Relaxed surfaces of Pb12O17 (P2/m)

Miller indices refer to the conventional cell with roughly a = 12.3 Å, b = 6.7 Å, c = 12.4 Å, beta = 85.3°. A slab's termination, or an adsorbate's site, needn't be the most stable one. Unless it was free, the lattice is the bulk crystal's, which may come from another functional.

A (011) slab (68 O and 48 Pb atoms), relaxed in r2SCAN with the first 43 atoms held:
116
Lattice="12.3289 0 0 0.9607 14.0604 0 0 0 25.8993" pbc="T T F"
Pb 3.51 4.818 11.199
Pb 2.412 8.275 11.174
Pb 10.635 1.454 11.287
O 7.598 5.061 11.316
O 1.47 11.864 11.273
Pb 3.56 11.921 11.252
Pb 1.694 1.746 11.446
O 5.692 12.199 11.417
Pb 9.73 5.339 11.481
O 11.82 5.396 11.46
Pb 9.78 12.442 11.534
Pb 10.878 8.985 11.559
O 3.959 9.892 12.052
Pb 6.956 3.101 12.182
O 9.646 3.208 12.239
O 3.6 6.697 12.254
Pb 6.705 10.412 12.334
O 9.213 0.266 12.505
O 12.329 0.953 12.557
O 1.997 3.869 12.598
O 4.909 4.13 12.74
O 11.111 11.261 12.794
O 3.116 1.372 13.105
O 8.345 11.904 13.144
Pb 0.485 5.408 13.434
O 3.373 12.411 13.419
Pb 13.106 12.465 13.448
O 9.689 8.939 13.471
O 9.804 5.772 13.631
Pb 4.816 6.645 14.105
O 1.47 10.314 14.13
Pb 5.128 13.663 14.098
Pb 3.51 3.212 14.156
Pb 3.56 10.327 14.188
O 7.598 3.444 14.296
O 5.692 10.617 14.332
Pb 9.73 3.734 14.44
Pb 8.162 0.398 14.53
O 11.82 3.747 14.498
Pb 8.474 7.416 14.523
Pb 9.78 10.848 14.472
O 3.486 8.288 14.997
O 3.6 5.121 15.157
Pb 11.878 8.905 7.301
O 9.658 1.497 7.365
O 2.266 1.389 7.522
Pb 12.318 1.659 7.702
O 2.408 4.42 7.694
O 10.17 12.109 7.728
O 9.827 8.97 7.778
Pb 3.834 2.897 8.053
Pb 3.508 6.314 8.084
O 11.631 6.96 8.193
O 1.377 13.51 8.159
O 7.521 6.667 8.333
Pb 4.655 9.976 8.26
Pb 8.498 3.265 8.413
O 5.546 13.231 8.377
Pb 3.512 13.562 8.367
Pb 8.579 10.832 8.53
Pb 9.517 6.939 8.611
Pb 10.028 13.995 8.579
O 3.244 11.457 9.058
O 9.901 4.827 9.244
Pb 0.352 4.933 9.189
Pb 12.825 11.781 9.288
O 3.822 8.491 9.451
O 4.89 5.269 9.584
O 8.46 13.09 9.86
O 8.935 1.723 9.961
O 12.305 2.095 10.004
O 2.171 6.106 9.962
O 3.047 2.905 10.238
O 11.414 13.39 10.185
Pb 6.472 6.763 10.312
Pb 6.339 14.049 10.285
O 9.647 10.567 10.49
O 3.565 14.023 10.498
O 9.4 7.366 10.716
O 9.97 1.693 15.261
Pb 12.797 8.672 15.344
O 4.952 2.144 15.356
O 10.224 12.706 15.428
Pb 0.16 1.949 15.601
O 2.088 2.756 15.843
O 8.247 9.986 15.792
O 3.91 13.942 15.829
O 0.962 13.952 15.88
O 11.194 10.211 16.085
O 10.149 7.503 16.211
Pb 6.355 3.675 16.378
O 3.588 10.999 16.416
O 9.325 4.281 16.55
Pb 6.182 11.191 16.512
Pb 3.542 8.707 17.118
Pb 2.496 12.92 17.07
Pb 3.836 1.287 17.217
Pb 2.917 4.915 17.326
O 1.534 8.532 17.293
Pb 9.504 9.263 17.343
Pb 11.209 12.271 17.292
Pb 9.68 2.131 17.373
O 5.555 0.049 17.466
O 11.674 2.517 17.521
O 4.424 6.781 17.7
O 7.652 2.259 17.79
Pb 9.999 5.988 17.812
O 5.477 9.341 17.756
O 4.317 3.239 17.866
O 0.83 11.916 17.905
O 9.304 0.036 17.988
O 8.334 7.678 18.226
O 2.386 0.228 18.424
O 9.825 11.024 18.407
Pb 7.115 0.358 18.892
Pb 6.133 7.6 18.946

A (011) slab (102 O and 72 Pb atoms), relaxed in r2SCAN with the first 43 atoms held:
174
Lattice="12.3289 0 0 0.9607 14.0604 0 0 0 31.7943" pbc="T T F"
Pb 4.816 6.645 14.105
O 1.47 10.314 14.13
Pb 5.128 13.663 14.098
Pb 3.51 3.212 14.156
Pb 3.56 10.327 14.188
O 7.598 3.444 14.296
O 5.692 10.617 14.332
Pb 9.73 3.734 14.44
Pb 8.162 0.398 14.53
O 11.82 3.747 14.498
Pb 8.474 7.416 14.523
Pb 9.78 10.848 14.472
O 3.486 8.288 14.997
Pb 0.183 1.595 15.18
O 9.917 1.649 15.209
O 3.6 5.121 15.157
Pb 12.804 8.652 15.194
O 4.944 2.156 15.484
O 10.174 12.689 15.523
O 2.179 2.8 15.834
O 8.38 9.931 15.888
O 11.293 10.191 16.03
O 0.961 13.107 16.071
O 4.077 13.794 16.123
Pb 6.585 3.648 16.294
O 9.689 7.363 16.374
O 3.643 10.852 16.389
Pb 6.334 10.959 16.446
O 9.331 4.168 16.576
Pb 3.51 1.618 17.094
Pb 2.412 5.076 17.069
Pb 3.56 8.721 17.147
O 7.598 1.861 17.211
O 1.47 8.665 17.168
Pb 11.596 12.315 17.182
O 5.692 9 17.312
Pb 2.655 12.607 17.341
Pb 9.73 2.14 17.376
O 11.82 2.196 17.355
Pb 9.78 9.243 17.429
Pb 10.878 5.785 17.454
O 3.959 6.693 17.947
Pb 7.917 13.962 18.076
Pb 11.879 8.871 7.289
O 9.654 1.468 7.404
O 2.283 1.323 7.571
O 2.606 4.344 7.566
Pb 12.314 1.604 7.702
O 10.166 12.066 7.731
O 9.83 8.941 7.765
Pb 3.562 6.242 8.002
Pb 3.915 2.781 8.062
O 11.625 6.933 8.195
O 1.352 13.438 8.154
Pb 4.797 10.068 8.259
Pb 8.463 3.219 8.444
O 7.51 6.692 8.351
O 5.499 13.054 8.373
Pb 3.473 13.484 8.397
Pb 8.59 10.778 8.537
Pb 9.512 6.918 8.624
Pb 10.023 13.95 8.592
Pb 12.639 4.907 9.138
O 3.217 11.377 9.122
O 9.931 4.77 9.161
Pb 12.81 11.717 9.301
O 4.296 8.479 9.535
O 4.904 5.242 9.567
O 2.198 6.11 9.858
O 8.455 13.031 9.866
O 8.892 1.666 10.006
O 12.274 2.041 9.964
O 3.037 2.909 10.215
O 11.402 13.336 10.187
Pb 6.331 13.972 10.225
Pb 6.474 6.722 10.335
O 9.668 10.513 10.495
O 3.554 14.004 10.518
O 9.456 7.273 10.73
Pb 2.616 8.308 10.991
Pb 3.474 4.838 11.15
O 7.647 4.866 11.182
Pb 10.612 1.402 11.311
O 11.848 5.238 11.316
O 1.438 11.852 11.293
Pb 3.529 11.914 11.309
Pb 1.7 1.776 11.429
Pb 9.739 5.198 11.415
O 5.674 12.146 11.352
Pb 9.776 12.387 11.541
Pb 10.907 8.967 11.603
O 4.02 9.929 12.106
Pb 6.908 3.026 12.17
O 9.707 3.14 12.282
O 3.557 6.699 12.261
Pb 6.66 10.353 12.323
O 12.346 1.08 12.53
O 9.317 0.129 12.581
O 1.978 3.871 12.575
O 4.876 4.124 12.703
O 11.127 11.207 12.801
O 3.094 1.37 13.118
O 8.343 11.872 13.126
Pb 0.443 5.397 13.348
O 3.353 12.425 13.437
Pb 13.075 12.439 13.449
O 9.708 8.925 13.487
O 9.805 5.745 13.556
O 9.674 0.021 18.119
O 3.549 3.48 18.198
Pb 6.651 7.237 18.356
O 10.177 11.14 18.391
O 1.984 0.679 18.486
O 4.9 0.942 18.632
O 11.079 8.011 18.672
O 0.966 12.046 18.685
O 4.125 12.23 18.857
O 8.33 8.773 19.019
O 3.361 9.279 19.24
Pb 0.531 2.238 19.306
O 9.6 5.706 19.307
Pb 0.755 9.313 19.315
O 9.898 2.581 19.517
Pb 5.301 10.442 19.743
Pb 4.818 3.333 20.03
Pb 4.457 13.984 20.04
Pb 3.556 7.229 20.104
O 7.611 0.231 20.171
O 1.478 7.27 20.24
Pb 9.691 0.572 20.311
Pb 9.717 7.621 20.312
O 5.624 7.757 20.296
O 11.843 0.52 20.37
Pb 9.099 11.244 20.404
Pb 8.626 4.176 20.547
O 3.7 5.201 20.868
O 10.904 12.544 21.047
O 3.536 1.809 21.082
Pb 1.11 12.683 21.119
Pb 0.441 5.495 21.236
O 5.994 12.936 21.167
O 10.243 9.49 21.25
O 1.155 10.618 21.483
O 3.111 13.278 21.597
O 8.251 6.775 21.653
O 4.378 10.294 21.744
O 11.177 7.012 21.955
O 10.299 4.331 22.172
Pb 6.38 0.43 22.298
O 9.412 1.1 22.426
O 3.584 7.744 22.397
Pb 5.962 8.217 22.568
Pb 2.54 9.703 22.846
Pb 3.559 5.46 23.004
Pb 4.904 12.041 22.973
O 1.556 5.19 23.128
Pb 11.23 9.039 23.119
Pb 9.485 6.1 23.235
Pb 10.756 12.958 23.178
O 12.767 13.151 23.17
Pb 2.979 1.638 23.266
O 6.655 10.859 23.378
O 4.451 3.486 23.509
O 8.732 13.114 23.639
Pb 10.028 2.798 23.742
O 0.856 8.778 23.748
O 5.369 14 23.679
O 5.397 6.105 23.811
O 10.33 10.876 23.82
O 8.34 4.472 24.059
O 3.374 11.115 24.146
O 9.856 7.844 24.298
Pb 6.132 4.303 24.807
Pb 8.215 11.23 24.791
